Relaxed structures from a DFT study of the intrinsic stacking fault on (111) in a random zinc-blende ZnSe0.75S0.25 alloy

They can include metastable forms and reference structures, such as a clean host or a free molecule. Learned potentials proposed many of the starting structures, and made any amorphous part.

The alloy (18 S, 54 Se and 72 Zn atoms), relaxed in r2SCAN:
144
Lattice="11.8717 -6.8541 0 0 13.7083 0 -1.9786 1.1424 19.4076" pbc="T T T"
Zn 7.932 -4.551 0.439
Zn 6.019 -1.082 0.388
Zn 9.869 -1.053 0.421
Zn 0.06 2.339 0.385
Zn 3.893 2.336 0.401
Zn 1.896 5.665 0.371
Zn 5.953 5.695 0.43
Zn 9.889 5.702 0.412
Zn 3.974 9.136 0.396
Zn 1.995 12.545 0.407
Zn 7.892 2.211 0.498
Zn -0.006 9.041 0.469
Se 5.983 -1.118 2.834
S 9.881 -1.075 2.794
Se 0.004 2.323 2.84
Se 1.93 5.708 2.827
S -0.037 9.109 2.827
Se 3.931 9.136 2.842
Se 7.923 -4.56 2.879
Se 3.975 2.298 2.864
S 7.938 2.262 2.856
Se 5.967 5.666 2.881
Se 9.877 5.68 2.857
Se 1.976 12.544 2.852
Zn 9.894 -3.292 3.592
Zn -0.013 0.007 3.646
Zn 7.987 0.047 3.617
Zn 9.897 3.343 3.597
Zn 3.95 6.826 3.631
Zn -0.076 6.891 3.593
Zn 1.878 10.225 3.632
Zn 5.917 -3.413 3.67
Zn 3.975 -0.01 3.673
Zn 1.989 3.435 3.739
Zn 6.026 3.351 3.715
Zn 7.92 6.854 3.75
Se 9.906 -3.419 6.04
Se -0.001 6.849 6.045
Se -0.013 0.017 6.087
Se 3.979 0.025 6.122
Se 7.905 0.034 6.066
S 2.012 3.429 6.08
S 5.944 3.41 6.074
Se 9.868 3.448 6.057
Se 3.975 6.801 6.071
S 7.893 6.826 6.093
Se 1.964 10.29 6.087
Se 5.927 10.262 6.111
Zn 0.079 4.53 6.835
Zn 3.984 4.476 6.831
Zn 7.832 4.588 6.839
Zn 9.807 7.967 6.834
Zn 7.925 -2.267 6.881
Zn 1.974 1.22 6.856
Zn 9.893 1.156 6.902
Zn 5.986 7.936 6.881
Zn 1.997 7.987 6.883
Zn 5.954 1.228 6.955
Zn -0.017 11.431 6.953
Zn 3.951 11.425 6.976
S 3.947 -2.276 9.326
Se 7.875 -2.258 9.318
Se 2.008 1.117 9.299
S 5.937 1.135 9.316
Se 9.866 1.18 9.338
Se 3.988 4.533 9.292
Se 7.903 4.54 9.298
Se 0.011 4.572 9.279
Se 2 8.044 9.325
Se 5.918 7.987 9.336
Se 9.885 7.976 9.282
S 0.024 11.428 9.3
Zn 7.908 -4.566 10.127
Zn 5.843 -1.093 10.075
Zn 9.892 -1.13 10.112
Zn 4.027 2.231 10.118
Zn 0.011 2.273 10.097
Zn 2.001 5.719 10.098
Zn 9.954 5.653 10.061
Zn -0.004 9.218 10.089
Zn 1.984 12.497 10.059
Zn 7.822 2.249 10.182
Zn 5.947 5.697 10.206
Zn 3.979 9.234 10.171
Se 2.014 -1.162 12.518
Se 5.915 -1.131 12.538
Se -0.005 2.281 12.536
S 7.865 2.309 12.541
Se 2.015 5.741 12.536
Se 9.866 5.669 12.506
S 3.99 9.143 12.529
Se 0.003 9.151 12.533
Se 9.867 -1.117 12.553
Se 4.005 2.296 12.568
S 5.935 5.684 12.554
Se 7.873 9.126 12.567
Zn 7.882 0.099 13.336
Zn 1.991 3.44 13.344
Zn 9.817 3.361 13.318
Zn 7.85 6.8 13.306
Zn 4.047 6.902 13.269
Zn 2.057 10.232 13.315
Zn -0.005 13.666 13.318
Zn 9.874 -3.424 13.363
Zn 3.964 0.017 13.447
Zn 5.992 3.47 13.398
Zn 0.003 6.856 13.361
Zn 5.871 10.272 13.386
S 5.918 -3.396 15.74
Se 4 6.862 15.72
Se 9.876 -3.419 15.8
Se 0.03 -0.017 15.755
S 4 0.018 15.798
Se 7.86 0.034 15.79
Se 2.005 3.421 15.786
S 5.936 3.405 15.762
Se 9.846 3.394 15.77
Se 7.886 6.83 15.756
Se -0.018 6.851 15.814
Se 2.034 10.291 15.754
Zn 7.828 -2.295 16.547
Zn 4.037 -2.224 16.529
Zn 4.047 4.549 16.542
Zn 5.939 8.102 16.537
Zn 2.059 1.095 16.555
Zn 5.874 1.205 16.63
Zn 7.828 4.519 16.592
Zn 2.008 7.987 16.576
Zn 9.893 7.97 16.565
Zn -0.009 11.388 16.552
Zn 9.861 1.129 16.7
Zn 0.011 4.556 16.669
Se 9.904 -5.697 19.01
Se 3.982 -2.25 18.981
Se 7.924 -2.229 19.007
Se 1.999 1.159 19.002
S 5.954 1.175 19.008
Se 3.971 4.542 19.003
Se 7.898 4.513 19.044
S -0.003 4.584 19.017
Se 1.957 7.961 19.02
Se 5.938 8.02 18.986
Se -0.029 11.38 19.005
S 9.867 1.121 19.054

The alloy (18 S, 54 Se and 72 Zn atoms), relaxed in r2SCAN:
144
Lattice="11.8717 -6.8541 0 0 13.7083 0 0 -2.2847 19.408" pbc="T T T"
Zn 7.932 -4.549 0.423
Zn 2.005 -1.158 0.417
Zn 6.027 -1.081 0.42
Zn 9.87 -1.06 0.442
Zn 7.904 2.197 0.422
Zn 11.864 2.191 0.39
Zn 3.888 2.326 0.377
Zn 1.892 5.675 0.449
Zn 5.936 5.701 0.401
Zn 9.892 5.689 0.417
Zn 3.977 9.141 0.4
Zn 0.048 2.339 0.46
S 9.914 -1.135 2.819
Se 11.858 2.247 2.841
S 0.001 2.345 2.82
Se 3.91 2.295 2.831
S 1.925 5.693 2.815
Se 5.903 5.705 2.845
Se 3.96 9.125 2.846
Se 7.953 -4.554 2.859
Se 1.984 -1.116 2.862
Se 5.982 -1.13 2.876
Se 7.936 2.229 2.874
Se 9.898 5.713 2.865
Zn 11.868 -6.732 3.601
Zn 9.966 -3.359 3.581
Zn 11.867 -0.077 3.605
Zn 5.93 3.399 3.64
Zn 1.907 3.478 3.6
Zn 3.848 6.802 3.62
Zn 5.953 -3.437 3.69
Zn 8.018 -0.071 3.738
Zn 3.979 0.01 3.721
Zn 9.896 3.419 3.733
Zn 7.894 6.855 3.675
Zn 1.964 10.276 3.652
Se 9.883 -3.384 6.044
Se 0.01 0.006 6.045
Se 1.981 3.427 6.05
Se 5.955 -3.402 6.134
S 3.994 0.002 6.069
S 7.927 -0.015 6.088
Se 11.845 0.02 6.061
Se 5.959 3.374 6.077
S 9.873 3.395 6.082
Se 7.907 6.832 6.115
Se 3.942 6.862 6.078
Se 1.963 10.291 6.091
Zn 5.961 1.047 6.833
Zn 2.06 1.103 6.828
Zn 9.814 1.165 6.846
Zn 11.783 4.536 6.833
Zn 9.902 -5.683 6.871
Zn 11.868 -2.273 6.901
Zn 3.947 -2.204 6.855
Zn 7.971 4.507 6.884
Zn 3.98 4.562 6.884
Zn 7.935 -2.201 6.958
Zn 1.963 7.999 6.956
Zn 5.928 7.995 6.975
Se 9.852 -5.678 9.31
Se 3.981 -2.308 9.299
S 7.914 -2.29 9.318
Se 11.843 -2.245 9.337
Se 1.99 1.147 9.274
Se 5.967 1.107 9.293
Se 9.882 1.116 9.303
Se 11.861 4.549 9.282
Se 3.982 4.618 9.326
Se 7.9 4.561 9.337
S 2.002 7.999 9.302
S 5.924 8.005 9.326
Zn 7.82 -4.519 10.074
Zn 1.986 -1.151 10.096
Zn 6.001 -1.195 10.117
Zn -0.001 2.297 10.108
Zn 3.979 2.292 10.098
Zn 9.888 5.723 10.125
Zn 1.975 5.789 10.089
Zn 0.062 9.081 10.065
Zn 3.961 9.07 10.059
Zn 9.8 -1.177 10.182
Zn 7.925 2.272 10.209
Zn 5.96 5.809 10.172
Se 7.894 -4.559 12.536
Se 1.972 -1.148 12.535
S 9.845 -1.12 12.541
Se 11.846 2.237 12.508
Se 3.997 2.311 12.536
Se 1.985 5.718 12.533
S 5.973 5.715 12.53
Se 3.99 9.116 12.518
Se 11.847 -4.546 12.55
Se 5.978 -1.132 12.568
S 7.915 2.258 12.556
Se 9.855 5.704 12.565
Zn 9.863 -3.331 13.333
Zn 11.799 -0.072 13.319
Zn 9.832 3.378 13.301
Zn 6.026 3.476 13.271
Zn 4.038 6.801 13.314
Zn 1.971 10.24 13.32
Zn 11.856 -6.851 13.37
Zn 5.941 -3.412 13.44
Zn 3.964 0.012 13.351
Zn 7.968 0.04 13.392
Zn 1.984 3.423 13.361
Zn 7.852 6.846 13.391
Se 5.974 3.44 15.722
Se 9.87 3.414 15.749
S 7.899 6.888 15.747
Se 11.857 -6.844 15.808
S 5.976 -3.411 15.79
Se 9.842 -3.398 15.787
Se 3.97 -0.004 15.795
S 7.91 -0.027 15.753
Se 11.831 -0.041 15.769
Se 1.961 3.417 15.815
Se 4.016 6.862 15.753
Se 2.004 10.271 15.757
Zn 6.02 1.122 16.528
Zn 7.918 4.674 16.537
Zn 1.976 7.967 16.543
Zn 6.016 8.06 16.532
Zn 9.812 -5.724 16.555
Zn 4.04 -2.334 16.553
Zn 7.853 -2.233 16.619
Zn 9.806 1.098 16.556
Zn 3.975 4.56 16.58
Zn 0 11.405 16.585
Zn 11.844 -2.31 16.704
Zn 1.98 1.134 16.703
Se 5.961 -5.67 18.985
Se 9.912 -5.66 19.017
Se 3.991 -2.278 19
S 7.938 -2.278 18.996
Se 5.943 1.116 18.984
Se 9.877 1.096 19
Se 3.91 4.538 19.025
Se 7.918 4.587 18.986
Se 1.963 7.966 18.994
Se 0.013 11.448 19.036
S 11.848 -2.325 19.059
S 1.957 1.166 19.057

The alloy (18 S, 54 Se and 72 Zn atoms), relaxed in r2SCAN:
144
Lattice="11.8717 -6.8541 0 0 13.7083 0 1.9786 1.1424 19.4082" pbc="T T T"
Zn 9.868 -1.057 0.334
Zn 6.02 -1.081 0.391
Zn 7.898 2.206 0.425
Zn 0.046 2.33 0.387
Zn 3.895 2.344 0.38
Zn 1.896 5.684 0.447
Zn 5.944 5.696 0.408
Zn 9.908 5.686 0.432
Zn 7.931 9.159 0.424
Zn 1.988 12.552 0.414
Zn 11.869 2.19 0.485
Zn 3.972 9.142 0.488
Se 11.878 -4.555 2.844
Se 5.944 -1.149 2.839
Se 9.917 -1.112 2.797
Se 3.945 2.326 2.836
S 11.903 2.26 2.848
S 1.959 5.758 2.81
S 3.928 9.126 2.841
Se 7.939 2.274 2.879
Se 5.904 5.71 2.853
Se 9.922 5.661 2.883
Se 7.883 9.135 2.861
Se 1.968 12.536 2.858
Zn 9.878 -3.403 3.65
Zn 3.949 0.011 3.641
Zn 11.927 0.04 3.598
Zn 1.967 3.548 3.615
Zn 3.881 6.893 3.577
Zn 1.983 10.201 3.603
Zn 5.84 10.244 3.64
Zn 7.934 -0.021 3.706
Zn 9.989 3.344 3.713
Zn 5.945 3.424 3.727
Zn 7.918 6.828 3.655
Zn 11.877 6.863 3.733
Se 3.954 6.849 6.036
Se 9.89 -3.442 6.097
Se 3.946 0.014 6.084
Se 7.939 0.019 6.143
Se 11.857 0.033 6.053
Se 1.989 3.431 6.054
S 5.97 3.423 6.073
S 9.902 3.41 6.073
Se 7.937 6.803 6.089
S 11.852 6.83 6.082
Se 1.95 10.303 6.06
Se 5.923 10.295 6.092
Zn 1.894 1.106 6.835
Zn 4.039 4.531 6.83
Zn 7.94 4.471 6.83
Zn 11.787 4.594 6.836
Zn 11.88 -2.263 6.881
Zn 5.929 1.219 6.86
Zn 9.951 7.943 6.881
Zn 1.975 8.007 6.894
Zn 5.95 7.988 6.881
Zn 7.915 -2.291 6.983
Zn 9.915 1.23 6.959
Zn 3.938 11.431 6.955
S 7.906 -2.278 9.331
Se 11.83 -2.255 9.318
Se 1.968 1.12 9.283
Se 5.963 1.114 9.302
S 9.894 1.137 9.319
Se 7.943 4.531 9.291
Se 11.856 4.544 9.296
Se 3.969 4.57 9.276
Se 1.948 8.034 9.332
Se 5.955 8.043 9.323
Se 9.877 7.992 9.335
S 3.978 11.426 9.302
Zn 11.866 -4.563 10.129
Zn 5.94 -1.216 10.059
Zn 9.8 -1.092 10.079
Zn 7.982 2.231 10.12
Zn 3.966 2.271 10.096
Zn 1.979 5.724 10.108
Zn 5.957 5.718 10.098
Zn 3.95 9.215 10.087
Zn 2.037 12.506 10.064
Zn 11.78 2.252 10.18
Zn 9.9 5.7 10.204
Zn 7.934 9.232 10.173
Se 5.971 -1.166 12.518
Se 9.876 -1.13 12.54
Se 3.954 2.274 12.535
S 11.827 2.311 12.539
Se 1.958 5.737 12.55
Se 5.976 5.738 12.536
Se 3.962 9.147 12.532
S 7.947 9.144 12.53
Se 1.951 12.523 12.507
Se 11.833 -4.577 12.568
Se 7.962 2.294 12.57
S 9.89 5.689 12.552
Zn 3.953 -0.047 13.323
Zn 11.846 0.101 13.333
Zn 5.945 3.437 13.346
Zn 11.807 6.803 13.302
Zn 8.002 6.906 13.275
Zn 1.908 10.215 13.319
Zn 6.013 10.229 13.318
Zn 9.826 -3.436 13.388
Zn 7.919 0.013 13.443
Zn 1.967 3.43 13.362
Zn 9.951 3.473 13.39
Zn 3.966 6.853 13.362
S 9.867 -3.399 15.743
Se 7.95 6.873 15.727
Se 3.987 -0.023 15.761
S 7.949 0.01 15.793
Se 11.826 0.035 15.785
Se 1.97 3.435 15.798
Se 5.952 3.421 15.789
S 9.895 3.409 15.751
Se 11.842 6.832 15.75
Se 3.946 6.851 15.817
Se 1.941 10.249 15.771
Se 5.988 10.29 15.759
Zn 11.786 -2.304 16.524
Zn 7.985 -2.228 16.542
Zn 8 4.552 16.52
Zn 9.899 8.099 16.547
Zn 1.978 1.115 16.56
Zn 6.014 1.094 16.556
Zn 9.825 1.201 16.598
Zn 11.792 4.52 16.58
Zn 5.957 7.995 16.599
Zn 3.955 11.386 16.577
Zn 3.965 4.566 16.692
Zn 1.959 7.986 16.701
Se 7.923 -2.256 18.999
Se 11.879 -2.244 18.976
Se 1.988 1.155 19.005
Se 5.954 1.16 19.004
S 9.899 1.165 18.968
Se 7.925 4.548 18.975
Se 11.873 4.512 19.03
S 3.942 4.606 19.046
Se 5.901 7.981 19.048
Se 9.908 8.008 18.998
Se 3.942 11.379 19.034
S 1.97 7.982 19.055

The alloy (18 S, 54 Se and 72 Zn atoms), relaxed in r2SCAN:
144
Lattice="11.8717 -6.8541 0 0 13.7083 0 0 -2.2847 19.4073" pbc="T T T"
Zn 9.893 -5.676 0.4
Zn 3.95 -2.283 0.41
Zn 7.93 -2.174 0.371
Zn 6.028 1.099 0.398
Zn 1.999 1.22 0.38
Zn 3.903 4.52 0.361
Zn 0.061 4.603 0.432
Zn 7.911 4.57 0.401
Zn 11.855 4.55 0.397
Zn 5.924 8.02 0.398
Zn 9.88 1.052 0.471
Zn 1.893 7.943 0.463
Se 9.901 -5.68 2.841
Se 7.953 -2.232 2.825
S 9.909 1.104 2.847
Se 1.986 1.163 2.834
Se 11.85 4.506 2.845
S 0.014 4.617 2.801
Se 3.919 4.59 2.812
Se 7.934 4.555 2.848
S 1.927 7.96 2.819
Se 5.91 8.011 2.841
Se 3.946 -2.302 2.86
Se 5.979 1.12 2.853
Zn 9.98 -3.352 3.605
Zn 0.003 -0.029 3.629
Zn 11.866 -0.006 3.582
Zn 5.911 3.436 3.632
Zn 1.898 3.483 3.625
Zn 3.867 6.904 3.621
Zn 1.969 10.166 3.619
Zn 5.977 -3.403 3.674
Zn 3.966 0.001 3.715
Zn 8.002 0.036 3.733
Zn 9.882 3.313 3.691
Zn 7.907 6.863 3.667
Se 11.845 0.033 6.05
Se 5.97 -3.391 6.124
Se 9.885 -3.385 6.063
Se 0.012 -0.034 6.071
S 3.987 -0.001 6.067
S 7.915 0.009 6.089
Se 1.976 3.425 6.073
Se 5.946 3.386 6.073
S 9.864 3.371 6.055
Se 7.914 6.833 6.111
Se 3.952 6.884 6.083
Se 1.969 10.267 6.069
Zn 3.947 -2.213 6.84
Zn 2.054 1.093 6.835
Zn 5.946 1.06 6.836
Zn 11.781 4.492 6.83
Zn 9.91 -5.692 6.876
Zn 11.867 -2.259 6.903
Zn 9.811 1.161 6.857
Zn 7.973 4.501 6.869
Zn 3.975 4.579 6.885
Zn 7.94 -2.183 6.955
Zn 1.964 7.995 6.971
Zn 5.942 8.007 6.978
Se 9.855 -5.683 9.315
Se 3.981 -2.314 9.286
S 7.915 -2.286 9.316
Se 11.842 -2.242 9.34
Se 1.988 1.142 9.28
Se 5.96 1.11 9.294
Se 9.882 1.113 9.31
Se 11.861 4.532 9.279
Se 3.981 4.622 9.327
Se 7.902 4.559 9.325
S 2.003 7.995 9.312
S 5.931 8.009 9.326
Zn 7.826 -4.516 10.074
Zn 1.985 -1.161 10.09
Zn 5.997 -1.196 10.11
Zn 0 2.299 10.11
Zn 3.974 2.295 10.101
Zn 9.891 5.714 10.119
Zn 1.975 5.786 10.098
Zn 0.062 9.073 10.078
Zn 3.965 9.069 10.057
Zn 9.799 -1.178 10.189
Zn 7.921 2.273 10.206
Zn 5.965 5.808 10.167
Se 7.898 -4.555 12.537
Se 1.972 -1.152 12.531
S 9.846 -1.117 12.546
Se 11.846 2.237 12.52
Se 3.992 2.315 12.54
Se 1.984 5.72 12.541
S 5.973 5.717 12.525
Se 3.993 9.119 12.516
Se 11.848 -4.544 12.552
Se 5.978 -1.13 12.561
S 7.911 2.261 12.553
Se 9.854 5.701 12.56
Zn 9.866 -3.327 13.339
Zn 11.8 -0.071 13.33
Zn 3.963 0.011 13.345
Zn 9.828 3.376 13.304
Zn 6.023 3.479 13.271
Zn 4.04 6.805 13.311
Zn 1.976 10.237 13.325
Zn 11.856 -6.853 13.36
Zn 5.943 -3.408 13.439
Zn 7.966 0.044 13.387
Zn 1.98 3.427 13.371
Zn 7.853 6.847 13.384
S 7.909 -0.022 15.749
Se 5.969 3.442 15.722
Se 4.015 6.867 15.75
S 7.898 6.887 15.74
Se 11.858 -6.852 15.798
S 5.98 -3.407 15.789
Se 9.849 -3.393 15.793
Se 3.971 -0.008 15.788
Se 11.831 -0.042 15.782
Se 1.955 3.422 15.826
Se 9.862 3.403 15.754
Se 2.009 10.261 15.763
Zn 9.815 -5.727 16.534
Zn 4.043 -2.334 16.55
Zn 6.017 1.123 16.52
Zn 7.915 4.675 16.531
Zn 6.015 8.063 16.522
Zn 7.857 -2.224 16.609
Zn 9.804 1.088 16.566
Zn 11.87 4.539 16.563
Zn 3.973 4.569 16.574
Zn 1.977 7.959 16.558
Zn 11.842 -2.303 16.725
Zn 1.98 1.129 16.682
Se 5.964 -5.669 18.969
Se 9.914 -5.658 18.986
Se 3.986 -2.269 18.993
S 7.944 -2.254 18.98
Se 5.936 1.12 18.971
Se 9.874 1.072 19.009
S 1.955 1.16 19.029
Se 3.92 4.563 19.014
Se 7.913 4.59 18.976
Se 1.97 7.951 19.007
Se 0.013 11.431 19.003
S 11.842 -2.306 19.081

The alloy (18 S, 54 Se and 72 Zn atoms), relaxed in r2SCAN:
144
Lattice="11.8717 -6.8541 0 0 13.7083 0 1.9786 1.1424 19.4078" pbc="T T T"
Zn 7.933 -2.178 0.36
Zn 6.03 1.112 0.391
Zn 9.887 1.059 0.449
Zn 1.984 1.215 0.381
Zn 3.908 4.513 0.373
Zn 0.059 4.601 0.432
Zn 7.905 4.563 0.417
Zn 11.854 4.558 0.42
Zn 5.925 8.019 0.396
Zn 9.901 8.026 0.41
Zn 3.949 11.418 0.384
Zn 1.891 7.945 0.467
Se 7.958 -2.238 2.813
S 11.881 -2.235 2.799
Se 5.979 1.142 2.845
S 9.926 1.119 2.819
Se 1.954 1.154 2.835
Se 3.93 4.573 2.827
S 1.927 7.968 2.824
Se 5.914 8.014 2.839
Se 3.945 11.396 2.828
Se 7.927 4.538 2.867
Se 11.852 4.524 2.873
Se 9.917 8.019 2.854
Zn 9.978 -3.359 3.613
Zn 3.961 -0.005 3.637
Zn 11.861 -0.001 3.572
Zn 1.892 3.477 3.614
Zn 3.868 6.897 3.604
Zn 7.914 6.859 3.648
Zn 1.975 10.179 3.628
Zn 8.017 0.047 3.665
Zn 9.89 3.309 3.703
Zn 5.914 3.433 3.718
Zn 11.868 6.824 3.73
Zn 5.971 10.317 3.661
Se 11.845 0.031 6.04
Se 9.908 -3.437 6.073
Se 3.944 0.007 6.083
Se 7.949 0.04 6.116
Se 1.97 3.412 6.058
S 5.953 3.428 6.068
S 9.876 3.402 6.071
Se 7.936 6.809 6.086
S 11.847 6.811 6.081
Se 3.958 6.853 6.06
Se 1.957 10.299 6.082
Se 5.957 10.311 6.111
Zn 1.887 1.089 6.842
Zn 5.929 1.22 6.847
Zn 4.02 4.526 6.829
Zn 7.923 4.475 6.831
Zn 11.773 4.576 6.831
Zn 11.879 -2.259 6.892
Zn 9.955 7.949 6.869
Zn 1.965 7.998 6.896
Zn 5.958 7.998 6.889
Zn 7.947 -2.268 6.978
Zn 9.913 1.23 6.97
Zn 3.952 11.428 6.961
S 7.918 -2.27 9.327
Se 11.832 -2.254 9.324
Se 1.969 1.113 9.287
Se 5.966 1.114 9.29
S 9.896 1.139 9.325
Se 7.939 4.536 9.291
Se 11.853 4.54 9.295
Se 3.965 4.568 9.276
Se 1.945 8.03 9.335
Se 5.957 8.047 9.33
Se 9.879 7.995 9.325
S 3.983 11.425 9.307
Zn 11.868 -4.565 10.126
Zn 5.946 -1.214 10.055
Zn 9.805 -1.088 10.087
Zn 7.98 2.234 10.115
Zn 3.969 2.268 10.093
Zn 1.98 5.723 10.116
Zn 5.952 5.719 10.099
Zn 3.948 9.213 10.09
Zn 2.036 12.498 10.066
Zn 11.78 2.252 10.186
Zn 9.899 5.704 10.198
Zn 7.94 9.238 10.169
Se 5.972 -1.165 12.514
Se 9.876 -1.13 12.547
Se 3.953 2.273 12.532
S 11.824 2.308 12.544
Se 5.97 5.739 12.538
S 9.888 5.689 12.547
Se 3.958 9.145 12.535
S 7.949 9.145 12.526
Se 1.95 12.516 12.511
Se 11.832 -4.581 12.565
Se 7.958 2.297 12.565
Se 1.955 5.735 12.557
Zn 3.952 -0.048 13.321
Zn 11.845 0.1 13.341
Zn 5.942 3.438 13.347
Zn 11.805 6.8 13.301
Zn 8 6.906 13.27
Zn 1.905 10.21 13.327
Zn 6.013 10.229 13.312
Zn 9.829 -3.438 13.388
Zn 7.919 0.018 13.441
Zn 1.965 3.426 13.363
Zn 9.946 3.473 13.386
Zn 3.96 6.853 13.371
S 9.878 -3.396 15.743
S 9.891 3.408 15.748
Se 11.839 6.832 15.75
Se 7.949 6.874 15.722
Se 3.99 -0.02 15.759
S 7.958 0.022 15.79
Se 11.828 0.033 15.794
Se 1.97 3.43 15.8
Se 5.952 3.422 15.79
Se 3.937 6.848 15.826
Se 1.935 10.24 15.779
Se 5.99 10.294 15.751
Zn 11.796 -2.302 16.534
Zn 7.994 -2.219 16.515
Zn 7.999 4.555 16.514
Zn 9.896 8.101 16.54
Zn 1.977 1.11 16.557
Zn 6.02 1.096 16.553
Zn 9.835 1.204 16.608
Zn 11.784 4.521 16.568
Zn 5.952 7.997 16.581
Zn 3.95 11.387 16.557
Zn 3.963 4.558 16.687
Zn 1.952 7.978 16.721
Se 7.946 -2.246 18.959
Se 11.896 -2.239 18.986
Se 1.989 1.144 18.997
Se 5.962 1.162 18.996
S 9.922 1.174 18.978
Se 11.854 4.51 19.012
S 3.935 4.586 19.035
Se 7.915 4.553 18.964
Se 5.896 7.985 19.022
Se 9.896 8.012 18.987
Se 3.937 11.378 19.006
S 1.953 7.973 19.075

The alloy (18 S, 54 Se and 72 Zn atoms), relaxed in r2SCAN:
144
Lattice="11.8717 -6.8541 0 0 13.7083 0 -1.9786 1.1424 19.4081" pbc="T T T"
Zn 9.887 -5.685 0.411
Zn 7.931 -2.181 0.36
Zn 6.027 1.115 0.382
Zn 9.89 1.051 0.435
Zn 1.994 1.226 0.39
Zn 3.905 4.508 0.388
Zn 0.068 4.595 0.444
Zn 7.896 4.574 0.424
Zn 5.931 8.013 0.408
Zn -0.008 11.409 0.38
Zn 3.95 11.422 0.389
Zn 1.894 7.946 0.466
Se 7.953 -2.24 2.81
S 9.929 1.107 2.802
Se 1.975 1.173 2.846
Se 5.972 1.152 2.834
S 0.029 4.604 2.814
Se 3.923 4.562 2.846
S 1.93 7.971 2.822
Se -0.002 11.37 2.824
Se 3.944 11.406 2.836
Se 9.887 -5.701 2.855
Se 7.907 4.557 2.877
Se 5.921 8.001 2.853
Zn 9.982 -3.365 3.59
Zn 8.004 0.057 3.638
Zn 9.895 3.319 3.616
Zn -0.005 6.846 3.567
Zn 3.866 6.89 3.6
Zn 1.975 10.182 3.63
Zn 0.002 13.672 3.643
Zn 5.963 -3.399 3.655
Zn 3.974 0.002 3.666
Zn 5.911 3.426 3.74
Zn 1.903 3.474 3.703
Zn 7.904 6.855 3.742
Se 9.917 -3.439 6.043
Se 0.01 6.845 6.032
Se 3.979 0.031 6.118
Se 7.904 0.044 6.085
S 1.987 3.434 6.057
S 5.91 3.43 6.095
Se 9.865 3.443 6.074
Se 3.965 6.818 6.051
S 7.888 6.822 6.09
Se 1.99 10.286 6.089
Se 5.948 10.269 6.102
Se -0.011 13.703 6.087
Zn 1.966 1.224 6.843
Zn 0.072 4.533 6.846
Zn 3.947 4.495 6.828
Zn 7.82 4.587 6.841
Zn 9.81 7.949 6.837
Zn 7.943 -2.265 6.879
Zn 9.905 1.15 6.905
Zn 5.982 7.942 6.871
Zn 1.997 7.988 6.897
Zn 3.97 -2.279 6.976
Zn 5.945 1.24 6.959
Zn -0.005 11.413 6.954
S 3.953 -2.272 9.325
Se 7.878 -2.258 9.317
Se 2.004 1.119 9.288
S 5.934 1.14 9.319
Se 9.869 1.179 9.342
Se 3.976 4.541 9.289
Se 7.899 4.541 9.301
Se 0.008 4.573 9.286
Se 1.998 8.045 9.334
Se 5.915 7.989 9.327
Se 9.883 7.969 9.284
S 0.027 11.423 9.302
Zn 5.847 -1.09 10.075
Zn 9.891 -1.13 10.12
Zn 4.02 2.237 10.112
Zn 0.009 2.27 10.095
Zn 9.955 5.646 10.064
Zn 1.994 5.721 10.11
Zn 7.907 9.141 10.122
Zn -0.005 9.217 10.099
Zn 1.986 12.499 10.053
Zn 7.823 2.249 10.181
Zn 5.94 5.7 10.201
Zn 3.981 9.238 10.169
Se 2.015 -1.164 12.513
Se 5.92 -1.13 12.538
Se -0.004 2.275 12.534
S 7.868 2.307 12.541
Se 2.015 5.74 12.546
S 5.932 5.687 12.55
Se 9.867 5.662 12.51
Se 0.004 9.147 12.542
S 3.994 9.145 12.527
Se 9.871 -1.118 12.56
Se 4.001 2.297 12.563
Se 7.876 9.127 12.563
Zn 7.887 0.099 13.341
Zn 1.986 3.437 13.348
Zn 9.818 3.356 13.328
Zn 7.851 6.8 13.3
Zn 4.046 6.907 13.271
Zn 2.061 10.23 13.312
Zn -0.004 13.662 13.321
Zn 9.879 -3.428 13.363
Zn 3.963 0.017 13.438
Zn 5.99 3.471 13.386
Zn 0.004 6.854 13.374
Zn 5.875 10.273 13.386
S 5.921 -3.393 15.742
S 5.929 3.406 15.747
Se 3.99 6.874 15.723
Se 9.883 -3.421 15.799
S 3.998 0.019 15.788
Se 7.869 0.033 15.795
Se 1.994 3.421 15.791
Se 9.845 3.385 15.781
Se -0.019 6.85 15.829
Se 7.884 6.834 15.75
Se 2.035 10.29 15.751
Se 0.028 13.689 15.759
Zn 7.839 -2.3 16.539
Zn 4.035 -2.221 16.519
Zn 4.039 4.556 16.515
Zn 5.938 8.103 16.532
Zn -0.005 11.384 16.546
Zn 2.06 1.093 16.55
Zn 5.874 1.203 16.605
Zn 7.821 4.522 16.569
Zn 1.996 7.995 16.59
Zn 9.891 7.97 16.562
Zn 9.866 1.122 16.721
Zn 0.005 4.559 16.686
Se 9.906 -5.698 19.003
Se 3.986 -2.252 18.965
Se 7.942 -2.239 18.993
Se 2.003 1.161 18.994
S 5.962 1.171 18.975
Se 7.888 4.512 19.012
S -0.019 4.588 19.033
Se 3.956 4.557 18.966
Se 1.943 7.98 19.033
Se 5.935 8.012 18.977
Se -0.008 11.373 18.993
S 9.872 1.112 19.076
